Relaxed point defects in Sc2GeS4 (Pnma)

Each is one defect in a periodic cell, named by the atoms that it adds and removes. Nearby atoms may have rearranged, and its site needn't be the most stable one. Unless it was free, the lattice is the bulk crystal's, which may come from another functional.

Fe in place of one Ge atom (FeGe11S48Sc24, charge -1, atomic moments summing to 3 μB), loosely relaxed in r2SCAN:
84
Lattice="0 -11.1556 0 -11.8687 0 0 0 0 -13.4515" pbc="T T T"
S -4.505 -4.717 -12.953
S -4.506 -8.429 -12.918
S -4.504 -0.991 -12.927
S -1.007 -8.34 -12.464
S -1.024 -4.646 -12.486
S -1.027 -0.9 -12.464
Sc -6.957 -4.722 -12.286
Sc -6.954 -8.481 -12.211
Sc -6.953 -0.972 -12.244
Sc -11.055 -10.204 -11.881
Sc -11.048 -6.477 -11.927
Sc -11.094 -2.782 -11.938
S -9.44 -4.609 -11.353
S -9.478 -0.94 -11.262
S -9.44 -8.326 -11.213
Ge -2.534 -9.787 -10.999
Ge -2.473 -6.103 -11.022
Ge -2.541 -2.333 -10.991
S -6.467 -6.583 -10.471
S -6.392 -2.89 -10.48
S -6.688 -10.359 -10.413
S -0.523 -10.112 -9.704
S -0.491 -6.415 -9.699
S -0.512 -2.704 -9.709
Ge -8.479 -6.998 -9.17
Ge -8.378 -3.222 -9.209
Fe -8.536 -0.595 -9.114
S -3.432 -4.681 -8.957
S -3.46 -0.93 -8.988
S -3.486 -8.41 -8.947
Sc -5.289 -10.251 -8.376
Sc -5.12 -6.519 -8.282
Sc -5.058 -2.831 -8.218
Sc -0.995 -0.842 -7.961
Sc -1.014 -8.288 -7.907
Sc -0.976 -4.568 -7.912
S -6.94 -8.315 -7.705
S -6.829 -4.636 -7.643
S -6.814 -1.039 -7.588
S -10.325 -0.815 -7.354
S -10.423 -8.273 -7.238
S -10.396 -4.574 -7.22
S -1.391 -10.17 -6.291
S -1.43 -6.423 -6.278
S -1.37 -2.676 -6.293
S -4.947 -10.207 -5.734
S -4.872 -6.574 -5.665
Sc -10.826 -10.139 -5.632
Sc -10.866 -6.429 -5.593
S -4.815 -2.848 -5.608
Sc -10.804 -2.697 -5.633
Sc -6.778 -8.386 -5.145
Sc -6.728 -4.669 -5.11
Sc -6.695 -0.942 -5.077
S -8.397 -10.259 -4.502
S -8.41 -6.516 -4.497
S -8.38 -2.806 -4.496
Ge -3.574 -8.64 -4.377
Ge -3.479 -4.964 -4.27
Ge -3.4 -1.288 -4.22
S -11.365 -8.293 -3.817
S -11.357 -4.536 -3.826
S -11.355 -0.832 -3.837
S -5.46 -8.451 -2.922
S -5.428 -4.731 -2.902
S -5.387 -0.993 -2.899
Ge -9.409 -8.003 -2.453
Ge -9.406 -4.28 -2.451
Ge -9.407 -0.558 -2.462
S -2.464 -10.207 -2.165
S -2.476 -6.478 -2.193
S -2.483 -2.756 -2.226
Sc -0.844 -8.349 -1.6
Sc -0.825 -4.628 -1.611
Sc -0.823 -0.881 -1.584
Sc -4.922 -10.281 -1.102
Sc -4.95 -6.588 -1.112
S -10.863 -6.486 -1.068
S -10.874 -2.759 -1.062
Sc -4.951 -2.847 -1.106
S -10.854 -10.2 -1.033
S -7.367 -10.288 -0.459
S -7.38 -6.609 -0.434
S -7.379 -2.842 -0.45

Fe in place of one Ge atom (FeGe11S48Sc24, charge +1, atomic moments summing to 4.5 μB), relaxed in r2SCAN:
84
Lattice="0 -11.1556 0 -11.8687 0 0 0 0 -13.4515" pbc="T T T"
S -4.512 -8.443 -12.909
S -4.487 -4.716 -12.938
S -4.506 -0.996 -12.917
S -1.001 -8.311 -12.474
S -0.998 -4.645 -12.49
S -1.012 -0.894 -12.485
Sc -6.925 -4.742 -12.273
Sc -6.962 -8.483 -12.21
Sc -6.938 -0.996 -12.244
Sc -11.07 -10.168 -11.897
Sc -11.042 -6.481 -11.895
Sc -11.109 -2.79 -11.923
S -9.444 -8.326 -11.203
S -9.488 -0.945 -11.219
Ge -2.469 -6.106 -11.056
S -9.382 -4.58 -11.108
Ge -2.537 -2.341 -11.072
Ge -2.528 -9.787 -11.037
S -6.473 -6.616 -10.473
S -6.415 -2.908 -10.456
S -6.805 -10.413 -10.331
S -0.531 -10.102 -9.712
S -0.496 -6.405 -9.704
S -0.532 -2.677 -9.724
Ge -8.358 -3.378 -9.182
Ge -8.481 -7.063 -9.128
Fe -8.608 -0.669 -9.064
S -3.495 -8.427 -8.967
S -3.449 -4.682 -8.963
S -3.479 -0.928 -9.014
Sc -5.257 -10.239 -8.347
Sc -5.111 -6.548 -8.325
Sc -5.028 -2.832 -8.248
Sc -1.045 -0.823 -7.98
Sc -1.015 -8.27 -7.908
Sc -0.987 -4.547 -7.935
S -6.917 -8.334 -7.684
S -6.932 -4.634 -7.718
S -6.83 -1.039 -7.592
S -10.288 -0.776 -7.422
S -10.373 -4.535 -7.287
S -10.415 -8.254 -7.249
S -1.377 -10.163 -6.292
S -1.414 -6.393 -6.29
S -1.357 -2.659 -6.307
S -4.923 -10.233 -5.71
S -4.949 -6.48 -5.717
Sc -10.815 -10.093 -5.618
Sc -10.847 -6.403 -5.61
S -4.845 -2.861 -5.639
Sc -10.801 -2.704 -5.631
Sc -6.739 -8.372 -5.128
Sc -6.778 -4.654 -5.089
Sc -6.701 -0.935 -5.046
S -8.393 -10.243 -4.497
S -8.41 -6.52 -4.489
S -8.398 -2.777 -4.505
Ge -3.468 -8.738 -4.265
Ge -3.535 -4.955 -4.34
Ge -3.401 -1.306 -4.227
S -11.334 -0.821 -3.865
S -11.344 -8.259 -3.829
S -11.354 -4.517 -3.843
S -5.422 -8.444 -2.915
S -5.452 -4.736 -2.905
S -5.386 -1.011 -2.891
Ge -9.378 -7.98 -2.452
Ge -9.386 -0.544 -2.471
Ge -9.424 -4.293 -2.422
S -2.47 -10.182 -2.232
S -2.473 -6.49 -2.183
S -2.477 -2.74 -2.224
Sc -0.819 -8.32 -1.609
Sc -0.841 -4.633 -1.633
Sc -0.803 -0.88 -1.622
Sc -4.931 -10.283 -1.102
Sc -4.932 -6.587 -1.109
Sc -4.947 -2.867 -1.109
S -10.875 -2.764 -1.05
S -10.855 -10.193 -1.043
S -10.83 -6.453 -1.05
S -7.373 -10.31 -0.433
S -7.38 -6.608 -0.416
S -7.387 -2.864 -0.423

Fe in place of one Ge atom (FeGe11S48Sc24, charge +3, atomic moments summing to 4.5 μB), relaxed in r2SCAN:
84
Lattice="0 -11.1556 0 -11.8687 0 0 0 0 -13.4515" pbc="T T T"
S -4.439 -8.35 -12.981
S -4.455 -4.614 -12.941
S -4.531 -0.925 -12.866
Sc -6.883 -8.307 -12.443
S -1.048 -8.287 -12.404
S -0.988 -4.575 -12.428
S -1.007 -0.859 -12.39
Sc -6.887 -4.666 -12.286
Sc -6.974 -0.973 -12.286
Sc -11.061 -6.392 -11.877
Sc -11.046 -2.701 -11.873
Sc -11.109 -10.146 -11.841
S -9.39 -8.262 -11.509
Ge -2.364 -6.233 -11.118
S -9.355 -4.55 -11.128
S -9.408 -0.816 -11.059
Ge -2.518 -9.828 -10.975
Ge -2.46 -2.464 -11.005
S -6.4 -10.126 -10.46
S -6.499 -6.651 -10.506
S -6.392 -2.842 -10.479
S -0.462 -6.44 -9.666
S -0.486 -2.682 -9.658
S -0.523 -10.116 -9.645
Ge -8.622 -7.239 -9.453
Ge -8.306 -3.334 -9.213
S -3.392 -4.625 -8.985
S -3.471 -0.978 -8.985
S -7.662 -9.546 -8.905
S -3.524 -8.419 -8.872
Fe -8.805 -0.651 -8.801
Sc -5.005 -6.388 -8.497
Sc -5.091 -10.37 -8.29
Sc -5.04 -2.869 -8.208
Sc -0.952 -4.573 -7.878
Sc -1.095 -0.856 -7.899
Sc -0.977 -8.289 -7.849
S -6.923 -4.702 -7.797
S -6.836 -1.129 -7.623
S -10.395 -0.834 -7.25
S -10.378 -4.574 -7.212
S -10.362 -8.327 -7.145
S -1.428 -6.423 -6.255
S -1.43 -10.169 -6.237
S -1.384 -2.696 -6.245
S -5.254 -6.744 -5.964
S -5.166 -10.046 -5.788
S -4.861 -2.856 -5.656
Sc -10.852 -6.43 -5.566
Sc -10.892 -10.108 -5.479
Sc -10.84 -2.783 -5.541
Sc -6.698 -4.642 -5.207
Sc -6.636 -0.96 -5.071
Sc -6.931 -8.362 -4.798
Ge -3.724 -8.301 -4.717
S -8.37 -2.804 -4.494
S -8.444 -10.344 -4.444
S -8.439 -6.376 -4.398
Ge -3.335 -4.39 -4.133
Ge -3.144 -0.817 -3.896
S -11.321 -4.576 -3.784
S -11.369 -0.881 -3.779
S -11.398 -8.274 -3.74
S -5.388 -4.641 -2.958
S -5.371 -8.339 -2.925
S -5.333 -0.897 -2.897
Ge -9.193 -4.453 -2.665
Ge -9.371 -0.694 -2.46
S -2.472 -2.735 -2.263
Ge -9.543 -8.2 -2.227
S -2.404 -6.38 -2.162
S -2.439 -10.306 -2.132
Sc -0.918 -8.297 -1.572
Sc -0.703 -4.629 -1.541
Sc -0.7 -0.914 -1.47
Sc -4.832 -6.455 -1.153
Sc -4.902 -10.242 -1.095
Sc -4.948 -2.777 -1.109
S -10.828 -10.159 -0.978
S -10.873 -6.527 -0.978
S -10.837 -2.747 -0.954
S -7.356 -10.262 -0.467
S -7.318 -6.445 -0.54
S -7.385 -2.797 -0.44

Fe in place of one Ge atom (FeGe11S48Sc24, charge +3, atomic moments summing to 4.5 μB), relaxed in HSE06:
84
Lattice="0 -11.1556 0 -11.8687 0 0 0 0 -13.4515" pbc="T T T"
S -4.444 -8.351 -12.983
S -4.455 -4.612 -12.944
S -4.545 -0.926 -12.869
Sc -6.887 -8.307 -12.457
S -1.033 -8.291 -12.399
S -0.967 -4.589 -12.424
S -0.992 -0.862 -12.381
Sc -6.879 -4.67 -12.294
Sc -6.982 -0.979 -12.304
Sc -11.06 -6.414 -11.878
Sc -11.05 -2.702 -11.869
Sc -11.105 -10.147 -11.84
S -9.387 -8.263 -11.514
Ge -2.368 -6.225 -11.118
S -9.34 -4.551 -11.103
S -9.402 -0.827 -11.08
Ge -2.526 -9.826 -10.968
Ge -2.481 -2.455 -10.999
S -6.392 -10.125 -10.472
S -6.503 -6.663 -10.504
S -6.398 -2.841 -10.478
S -0.468 -6.439 -9.665
S -0.501 -2.679 -9.657
S -0.53 -10.114 -9.641
Ge -8.626 -7.245 -9.444
Ge -8.301 -3.355 -9.226
S -3.395 -4.618 -8.997
S -3.471 -0.965 -8.982
S -7.653 -9.555 -8.932
S -3.524 -8.417 -8.882
Fe -8.803 -0.681 -8.797
Sc -5.001 -6.391 -8.503
Sc -5.105 -10.357 -8.292
Sc -5.037 -2.864 -8.207
Sc -0.943 -4.57 -7.878
Sc -1.084 -0.855 -7.897
Sc -0.977 -8.29 -7.843
S -6.921 -4.697 -7.807
S -6.821 -1.124 -7.621
S -10.374 -4.572 -7.21
S -10.41 -0.835 -7.227
S -10.373 -8.323 -7.138
S -1.429 -6.417 -6.256
S -1.43 -10.17 -6.234
S -1.383 -2.7 -6.243
S -5.278 -6.744 -5.967
S -5.187 -10.029 -5.786
S -4.87 -2.852 -5.653
Sc -10.864 -6.427 -5.559
Sc -10.896 -10.112 -5.474
Sc -10.84 -2.782 -5.537
Sc -6.698 -4.634 -5.204
Sc -6.631 -0.958 -5.06
Sc -6.933 -8.36 -4.775
Ge -3.73 -8.288 -4.725
S -8.369 -2.8 -4.494
S -8.444 -10.344 -4.437
S -8.443 -6.369 -4.4
Ge -3.33 -4.375 -4.138
Ge -3.123 -0.809 -3.896
S -11.311 -4.57 -3.779
S -11.369 -0.883 -3.774
S -11.395 -8.276 -3.738
S -5.385 -4.638 -2.96
S -5.357 -8.331 -2.927
S -5.321 -0.893 -2.898
Ge -9.175 -4.462 -2.67
Ge -9.367 -0.696 -2.463
S -2.48 -2.734 -2.258
Ge -9.547 -8.198 -2.228
S -2.405 -6.382 -2.163
S -2.441 -10.311 -2.121
Sc -0.916 -8.299 -1.568
Sc -0.71 -4.626 -1.542
Sc -0.704 -0.918 -1.458
Sc -4.824 -6.45 -1.153
Sc -4.9 -10.243 -1.096
Sc -4.945 -2.776 -1.117
S -10.842 -10.16 -0.981
S -10.886 -6.532 -0.981
S -10.851 -2.749 -0.949
S -7.349 -10.264 -0.478
S -7.307 -6.442 -0.548
S -7.38 -2.807 -0.451

Fe in place of one Ge atom (FeGe11S48Sc24, charge +1, atomic moments summing to 4.5 μB), relaxed in HSE06:
84
Lattice="0 -11.1556 0 -11.8687 0 0 0 0 -13.4515" pbc="T T T"
S -4.512 -8.452 -12.905
S -4.482 -4.717 -12.944
S -4.504 -0.995 -12.92
S -0.994 -8.325 -12.469
S -0.982 -4.652 -12.483
S -1.012 -0.903 -12.482
Sc -6.906 -4.746 -12.278
Sc -6.924 -0.986 -12.25
Sc -6.957 -8.488 -12.213
Sc -11.083 -10.178 -11.905
Sc -11.063 -6.505 -11.905
Sc -11.126 -2.777 -11.926
S -9.448 -8.324 -11.228
S -9.484 -0.957 -11.242
S -9.371 -4.577 -11.098
Ge -2.542 -9.787 -11.011
Ge -2.483 -6.103 -11.041
Ge -2.558 -2.339 -11.047
S -6.475 -6.621 -10.473
S -6.415 -2.899 -10.452
S -6.804 -10.418 -10.325
S -0.529 -10.102 -9.712
S -0.503 -6.404 -9.703
S -0.544 -2.681 -9.723
Ge -8.493 -7.061 -9.151
Ge -8.343 -3.403 -9.208
Fe -8.605 -0.672 -9.058
S -3.489 -8.415 -8.968
S -3.451 -4.68 -8.964
S -3.475 -0.918 -9.01
Sc -5.262 -10.234 -8.34
Sc -5.117 -6.551 -8.327
Sc -5.023 -2.829 -8.235
Sc -1.032 -0.824 -7.982
Sc -1.008 -8.272 -7.907
Sc -0.984 -4.547 -7.93
S -6.913 -8.328 -7.694
S -6.932 -4.63 -7.731
S -6.812 -1.053 -7.594
S -10.306 -0.785 -7.397
S -10.373 -4.532 -7.288
S -10.417 -8.252 -7.248
S -1.365 -10.16 -6.293
S -1.411 -6.391 -6.29
S -1.352 -2.654 -6.305
S -4.939 -10.221 -5.71
S -4.973 -6.46 -5.722
Sc -10.815 -10.09 -5.611
Sc -10.852 -6.406 -5.609
S -4.869 -2.861 -5.63
Sc -10.799 -2.704 -5.628
Sc -6.732 -8.362 -5.139
Sc -6.78 -4.644 -5.092
Sc -6.697 -0.923 -5.051
S -8.394 -10.227 -4.494
S -8.416 -6.511 -4.486
S -8.399 -2.764 -4.494
Ge -3.451 -8.748 -4.255
Ge -3.535 -4.959 -4.325
Ge -3.389 -1.307 -4.215
S -11.329 -0.817 -3.858
S -11.339 -8.258 -3.823
S -11.348 -4.518 -3.842
S -5.418 -8.444 -2.921
S -5.454 -4.739 -2.902
S -5.382 -1.005 -2.895
Ge -9.366 -7.968 -2.467
Ge -9.372 -0.533 -2.486
Ge -9.411 -4.278 -2.44
S -2.477 -10.195 -2.232
S -2.472 -6.498 -2.189
S -2.484 -2.748 -2.225
Sc -0.815 -8.324 -1.604
Sc -0.836 -4.635 -1.628
Sc -0.803 -0.889 -1.614
Sc -4.936 -10.28 -1.107
Sc -4.93 -6.595 -1.109
S -10.849 -6.455 -1.055
Sc -4.948 -2.859 -1.115
S -10.887 -2.769 -1.054
S -10.874 -10.203 -1.048
S -7.369 -10.312 -0.437
S -7.372 -6.614 -0.414
S -7.378 -2.865 -0.415

Fe in place of one Ge atom (FeGe11S48Sc24, atomic moments summing to 3.8 μB), relaxed in HSE06:
84
Lattice="0 -11.1556 0 -11.8687 0 0 0 0 -13.4515" pbc="T T T"
S -4.484 -4.701 -12.957
S -4.492 -8.423 -12.927
S -4.485 -0.974 -12.935
S -0.984 -8.324 -12.469
S -0.982 -4.636 -12.483
S -0.988 -0.901 -12.476
Sc -6.925 -4.717 -12.283
Sc -6.936 -8.454 -12.235
Sc -6.908 -0.971 -12.245
Sc -11.061 -10.173 -11.9
Sc -11.036 -6.472 -11.908
Sc -11.079 -2.777 -11.924
S -9.462 -0.927 -11.259
S -9.427 -8.316 -11.24
S -9.39 -4.607 -11.221
Ge -2.525 -9.787 -11.009
Ge -2.472 -6.1 -11.021
Ge -2.523 -2.346 -11.029
S -6.452 -6.597 -10.474
S -6.394 -2.894 -10.467
S -6.706 -10.34 -10.376
S -0.514 -10.113 -9.71
S -0.489 -6.415 -9.7
S -0.518 -2.695 -9.714
Ge -8.458 -7.025 -9.166
Ge -8.35 -3.304 -9.177
Fe -8.58 -0.324 -9.093
S -3.469 -8.412 -8.967
S -3.424 -4.678 -8.959
S -3.45 -0.926 -8.997
Sc -5.237 -10.241 -8.341
Sc -5.101 -6.538 -8.294
Sc -5.039 -2.83 -8.248
Sc -0.998 -0.841 -7.957
Sc -0.995 -8.293 -7.902
Sc -0.966 -4.575 -7.91
S -6.896 -8.325 -7.693
S -6.851 -4.654 -7.7
S -6.816 -1.038 -7.617
S -10.318 -0.808 -7.357
S -10.411 -8.289 -7.23
S -10.385 -4.592 -7.23
S -1.381 -10.17 -6.288
S -1.414 -6.427 -6.281
S -1.351 -2.683 -6.295
S -4.935 -10.209 -5.711
S -4.904 -6.52 -5.674
Sc -10.826 -10.14 -5.611
Sc -10.852 -6.445 -5.589
S -4.853 -2.834 -5.632
Sc -10.792 -2.728 -5.63
Sc -6.802 -8.353 -5.128
Sc -6.791 -4.644 -5.108
Sc -6.748 -0.911 -5.079
S -8.41 -10.228 -4.491
S -8.412 -6.492 -4.495
S -8.393 -2.766 -4.502
Ge -3.568 -8.546 -4.371
Ge -3.533 -4.838 -4.321
Ge -3.47 -1.153 -4.281
S -11.379 -8.319 -3.807
S -11.377 -4.57 -3.824
S -11.361 -0.875 -3.84
S -5.452 -8.419 -2.926
S -5.452 -4.705 -2.915
S -5.414 -0.978 -2.908
Ge -9.477 -8.261 -2.375
Ge -9.478 -4.55 -2.392
Ge -9.447 -0.816 -2.434
S -2.474 -10.214 -2.203
S -2.482 -6.493 -2.196
S -2.487 -2.754 -2.234
Sc -0.88 -8.353 -1.601
Sc -0.875 -4.631 -1.619
Sc -0.854 -0.901 -1.603
Sc -4.925 -10.265 -1.115
S -10.85 -10.202 -1.053
Sc -4.939 -6.566 -1.118
S -10.851 -6.48 -1.065
S -10.864 -2.775 -1.064
Sc -4.941 -2.837 -1.117
S -7.355 -10.292 -0.439
S -7.367 -6.588 -0.433
S -7.363 -2.832 -0.43

Fe in place of one Ge atom (FeGe11S48Sc24, charge -1, atomic moments summing to 3 μB), relaxed in HSE06:
84
Lattice="0 -11.1556 0 -11.8687 0 0 0 0 -13.4515" pbc="T T T"
S -4.503 -4.719 -12.956
S -4.499 -8.432 -12.923
S -4.491 -0.99 -12.932
S -1 -8.35 -12.466
S -1.025 -4.654 -12.484
S -1.024 -0.902 -12.461
Sc -6.951 -4.718 -12.288
Sc -6.944 -8.478 -12.214
Sc -6.931 -0.969 -12.246
Sc -11.064 -10.203 -11.89
Sc -11.061 -6.479 -11.937
Sc -11.109 -2.786 -11.944
S -9.451 -4.612 -11.396
S -9.478 -0.948 -11.326
S -9.438 -8.318 -11.229
Ge -2.539 -9.788 -10.991
Ge -2.489 -6.103 -11.007
Ge -2.559 -2.334 -10.977
S -6.462 -6.581 -10.476
S -6.402 -2.89 -10.482
S -6.674 -10.353 -10.418
S -0.522 -10.11 -9.7
S -0.497 -6.409 -9.697
S -0.526 -2.698 -9.705
Ge -8.478 -6.977 -9.194
Ge -8.399 -3.277 -9.231
Fe -8.576 -0.622 -9.115
S -3.481 -8.403 -8.954
S -3.431 -4.671 -8.962
S -3.46 -0.924 -8.985
Sc -5.282 -10.235 -8.371
Sc -5.12 -6.512 -8.272
Sc -5.07 -2.827 -8.217
Sc -1.002 -0.843 -7.952
Sc -1.01 -8.286 -7.905
Sc -0.976 -4.566 -7.907
S -6.925 -8.304 -7.709
S -6.793 -4.641 -7.628
S -6.803 -1.028 -7.589
S -10.36 -0.818 -7.325
S -10.426 -8.276 -7.231
S -10.408 -4.572 -7.208
S -1.395 -10.162 -6.289
S -1.43 -6.421 -6.277
S -1.374 -2.677 -6.285
S -4.957 -10.198 -5.729
S -4.878 -6.571 -5.65
Sc -10.838 -10.139 -5.617
Sc -10.871 -6.431 -5.59
S -4.826 -2.841 -5.6
Sc -10.813 -2.701 -5.619
Sc -6.776 -8.38 -5.15
Sc -6.718 -4.667 -5.105
Sc -6.691 -0.943 -5.08
S -8.401 -10.255 -4.493
S -8.413 -6.512 -4.485
S -8.381 -2.805 -4.489
Ge -3.563 -8.643 -4.364
Ge -3.466 -4.968 -4.255
Ge -3.385 -1.289 -4.209
S -11.353 -8.289 -3.812
S -11.354 -4.537 -3.822
S -11.352 -0.83 -3.826
S -5.453 -8.453 -2.923
S -5.42 -4.733 -2.897
S -5.379 -0.994 -2.9
Ge -9.391 -7.992 -2.457
Ge -9.397 -4.27 -2.458
Ge -9.397 -0.552 -2.465
S -2.463 -10.215 -2.184
S -2.475 -6.487 -2.199
S -2.486 -2.759 -2.234
Sc -0.841 -8.356 -1.597
Sc -0.826 -4.634 -1.607
Sc -0.824 -0.886 -1.575
Sc -4.917 -10.282 -1.107
Sc -4.944 -6.588 -1.113
S -10.878 -6.49 -1.076
S -10.892 -2.768 -1.068
Sc -4.945 -2.846 -1.106
S -10.868 -10.209 -1.04
S -7.354 -10.29 -0.458
S -7.366 -2.837 -0.451
S -7.366 -6.61 -0.436

Fe in place of one Ge atom (FeGe11S48Sc24, charge +4), relaxed in HSE06:
84
Lattice="0 -11.1556 0 -11.8687 0 0 0 0 -13.4515" pbc="T T T"
S -4.491 -8.364 -12.93
S -4.465 -4.639 -12.914
S -4.555 -0.947 -12.836
Sc -6.94 -8.333 -12.414
S -1.043 -8.309 -12.436
S -0.984 -4.586 -12.443
S -0.958 -0.879 -12.399
Sc -6.885 -4.704 -12.251
Sc -6.993 -1.013 -12.278
Sc -11.11 -6.445 -11.938
Sc -11.057 -2.747 -11.876
Sc -11.104 -10.136 -11.845
S -9.424 -8.242 -11.439
Ge -2.401 -6.188 -11.118
Ge -2.552 -9.803 -10.97
S -9.338 -4.613 -11.005
Ge -2.486 -2.41 -11.03
S -9.424 -0.907 -10.942
S -6.528 -10.218 -10.376
S -6.561 -6.701 -10.44
S -6.409 -2.855 -10.449
S -0.541 -10.087 -9.67
S -0.476 -6.427 -9.691
S -0.51 -2.681 -9.689
Ge -8.793 -6.875 -9.499
Ge -8.299 -3.261 -9.137
S -3.394 -4.643 -9.017
S -3.471 -0.967 -8.994
S -7.847 -9.774 -8.852
S -3.559 -8.446 -8.875
Fe -8.617 -0.69 -8.855
Sc -5.007 -6.407 -8.478
Sc -5.125 -10.4 -8.273
Sc -5.02 -2.89 -8.218
Sc -1.057 -0.84 -7.971
Sc -0.972 -8.268 -7.86
Sc -0.938 -4.555 -7.9
S -6.94 -4.692 -7.792
S -6.866 -1.2 -7.607
S -10.219 -0.79 -7.386
S -10.348 -4.552 -7.266
S -10.367 -8.268 -7.181
S -1.365 -10.191 -6.28
S -1.42 -6.392 -6.272
S -1.316 -2.649 -6.29
S -5.248 -6.725 -5.941
S -5.201 -10.029 -5.786
S -4.884 -2.803 -5.682
Sc -10.85 -6.404 -5.575
Sc -10.784 -2.751 -5.597
Sc -10.835 -10.08 -5.544
Sc -6.669 -4.61 -5.194
Sc -6.607 -0.953 -5.017
Sc -6.923 -8.33 -4.774
Ge -3.723 -8.311 -4.71
S -8.431 -10.326 -4.461
S -8.357 -2.779 -4.499
S -8.434 -6.347 -4.412
Ge -3.264 -4.472 -4.015
Ge -3.123 -0.845 -3.88
S -11.379 -8.273 -3.78
S -11.306 -4.527 -3.821
S -11.334 -0.859 -3.834
S -5.352 -8.353 -2.913
S -5.376 -4.641 -2.935
S -5.319 -0.906 -2.863
Ge -9.19 -4.42 -2.679
Ge -9.341 -0.657 -2.521
Ge -9.529 -8.18 -2.279
S -2.416 -6.361 -2.19
S -2.47 -2.74 -2.227
S -2.442 -10.324 -2.103
Sc -0.898 -8.316 -1.608
Sc -0.683 -4.61 -1.561
Sc -0.668 -0.907 -1.484
Sc -4.913 -10.256 -1.056
Sc -4.851 -6.473 -1.129
Sc -4.955 -2.795 -1.083
S -10.828 -10.149 -0.997
S -10.884 -6.53 -1.025
S -10.828 -2.754 -0.958
S -7.325 -6.467 -0.509
S -7.371 -10.291 -0.431
S -7.393 -2.847 -0.409

Fe in place of one Ge atom (FeGe11S48Sc24, charge +2, atomic moments summing to 3.8 μB), relaxed in HSE06:
84
Lattice="0 -11.1556 0 -11.8687 0 0 0 0 -13.4515" pbc="T T T"
S -4.465 -0.899 -13.059
S -4.469 -8.323 -13.049
S -4.491 -4.604 -13.015
S -0.942 -8.421 -12.401
S -0.942 -4.705 -12.355
S -0.959 -0.951 -12.418
Sc -6.878 -0.892 -12.351
Sc -6.883 -8.306 -12.327
Sc -6.91 -4.593 -12.299
Sc -10.976 -10.285 -11.8
Sc -10.948 -6.569 -11.791
Sc -10.99 -2.849 -11.823
S -9.351 -4.691 -11.194
S -9.322 -0.964 -11.164
Ge -2.342 -10.425 -11.139
S -9.293 -8.527 -10.957
Ge -2.381 -6.76 -11.03
Ge -2.383 -3.016 -11.034
S -6.255 -10.139 -10.595
S -6.408 -6.429 -10.515
S -6.457 -2.685 -10.508
S -0.479 -10.311 -9.656
S -0.455 -6.577 -9.641
S -0.466 -2.842 -9.635
Fe -8.04 -9.792 -9.217
Ge -8.455 -2.326 -9.198
Ge -8.318 -6.135 -9.096
S -3.418 -8.317 -8.976
S -3.418 -4.627 -9.003
S -3.474 -0.928 -8.961
Sc -4.99 -10.186 -8.377
Sc -5.051 -2.815 -8.415
Sc -5.048 -6.47 -8.342
Sc -0.974 -8.431 -7.867
S -7.212 -0.538 -7.895
S -6.935 -8.302 -7.793
Sc -1.001 -4.701 -7.842
Sc -1.033 -0.992 -7.84
S -6.846 -4.607 -7.725
S -10.401 -8.454 -7.171
S -10.444 -4.701 -7.157
S -10.479 -0.992 -7.143
S -1.483 -10.27 -6.235
S -1.446 -6.584 -6.234
S -1.48 -2.854 -6.214
S -5.112 -2.555 -5.87
S -5.01 -10.196 -5.774
S -5.003 -6.611 -5.767
Sc -10.92 -10.284 -5.523
Sc -10.882 -6.566 -5.549
Sc -10.905 -2.855 -5.525
Sc -6.732 -4.596 -5.152
Sc -7.009 -0.895 -5.202
Sc -6.925 -8.316 -5.14
Ge -3.717 -8.323 -4.569
Ge -3.791 -0.897 -4.607
S -8.422 -6.409 -4.47
S -8.432 -2.819 -4.48
S -8.486 -10.173 -4.43
Ge -3.123 -4.661 -3.908
S -11.398 -8.418 -3.733
S -11.401 -4.729 -3.725
S -11.41 -1.001 -3.729
S -5.492 -8.332 -3.005
S -5.349 -4.611 -3
S -5.537 -0.897 -3.031
Ge -9.405 -4.918 -2.431
Ge -9.483 -8.605 -2.313
Ge -9.511 -1.126 -2.294
S -2.48 -10.227 -2.23
S -2.488 -6.432 -2.228
S -2.478 -2.893 -2.217
Sc -0.892 -8.402 -1.585
Sc -0.914 -0.929 -1.588
Sc -0.765 -4.665 -1.456
Sc -4.926 -10.192 -1.218
Sc -4.964 -6.452 -1.179
Sc -4.964 -2.765 -1.196
S -10.88 -10.26 -0.976
S -10.893 -2.772 -0.951
S -10.866 -6.569 -0.946
S -7.37 -10.173 -0.48
S -7.393 -6.461 -0.465
S -7.385 -2.746 -0.481
